Relaxed structures: F-43m AlSb(110) on R3c Ag3AsS3(11-20)

4 cells of AlSb(110) on 2 of Ag3AsS3(11-20), with [1-10] along [1-102]; the film is strained by +4.8% and −3.0% in the plane and −1.0% along its normal. The learned potential PET-MAD placed the film on the substrate, for up to three pairs of terminations. DFT then relaxed up to 6 Å on each side of the interface, with the rest of the substrate held and the rest of the film rigid, and the same atoms of each slab alone.

The strained slab of F-43m AlSb(110) alone (44 Al and 44 Sb atoms), relaxed in r2SCAN+rVV10:
88
Lattice="-3.0532 7.9772 0 -10.649 -7.9772 0 0 0 35.84" pbc="T T F"
Sb -10.158 -5.735 6.923
Sb -11.685 -1.748 6.92
Sb -5.592 0.248 6.923
Sb -7.119 4.235 6.923
Al -6.044 -2.196 7.734
Al -7.573 1.791 7.73
Al -1.485 3.788 7.735
Al -3.015 7.775 7.73
Al -8.805 -5.385 9.211
Al -10.332 -1.394 9.208
Al -4.244 0.599 9.213
Al -5.769 4.588 9.212
Sb -8.049 -2.844 9.318
Sb -1.962 -0.849 9.322
Sb -9.574 1.145 9.321
Sb -3.488 3.139 9.325
Sb -10.286 -5.818 11.433
Sb -11.813 -1.829 11.432
Sb -5.726 0.165 11.433
Sb -7.253 4.156 11.432
Al -6.489 -2.377 11.461
Al -8.014 1.614 11.462
Al -1.925 3.608 11.463
Al -3.453 7.596 11.462
Al -8.784 -5.365 13.603
Sb -8.031 -2.828 13.603
Al -10.311 -1.377 13.603
Sb -1.943 -0.834 13.603
Al -4.223 0.618 13.603
Sb -9.557 1.16 13.603
Sb -3.47 3.155 13.603
Al -5.749 4.606 13.603
Sb -10.311 -5.82 15.761
Al -6.503 -2.374 15.76
Sb -11.838 -1.831 15.761
Sb -5.75 0.163 15.761
Al -8.03 1.615 15.76
Al -1.942 3.609 15.76
Sb -7.277 4.152 15.761
Al -3.469 7.598 15.76
Al -8.784 -5.365 17.918
Sb -8.031 -2.828 17.919
Al -10.311 -1.377 17.918
Sb -1.943 -0.834 17.919
Al -4.223 0.618 17.918
Sb -9.557 1.16 17.919
Sb -3.47 3.155 17.919
Al -5.749 4.606 17.918
Sb -10.311 -5.82 20.076
Al -6.503 -2.374 20.075
Sb -11.838 -1.831 20.076
Sb -5.75 0.163 20.076
Al -8.03 1.615 20.075
Al -1.942 3.609 20.075
Sb -7.277 4.152 20.076
Al -3.469 7.598 20.075
Al -8.784 -5.365 22.233
Sb -8.031 -2.828 22.234
Al -10.311 -1.377 22.233
Sb -1.943 -0.834 22.234
Al -4.223 0.618 22.233
Sb -9.557 1.16 22.234
Sb -3.47 3.155 22.234
Al -5.749 4.606 22.233
Sb -10.285 -5.818 24.406
Al -6.489 -2.377 24.378
Sb -11.812 -1.829 24.406
Sb -5.724 0.165 24.406
Al -8.016 1.611 24.378
Al -1.928 3.606 24.378
Sb -7.25 4.154 24.406
Al -3.455 7.594 24.378
Sb -8.053 -2.845 26.52
Sb -1.966 -0.85 26.52
Sb -9.58 1.144 26.52
Sb -3.492 3.138 26.52
Al -8.808 -5.385 26.632
Al -10.335 -1.396 26.632
Al -4.247 0.598 26.632
Al -5.774 4.587 26.632
Al -6.054 -2.2 28.11
Al -7.58 1.789 28.11
Al -1.492 3.783 28.11
Al -3.019 7.772 28.11
Sb -10.165 -5.739 28.92
Sb -11.691 -1.75 28.92
Sb -5.603 0.244 28.92
Sb -7.13 4.233 28.92
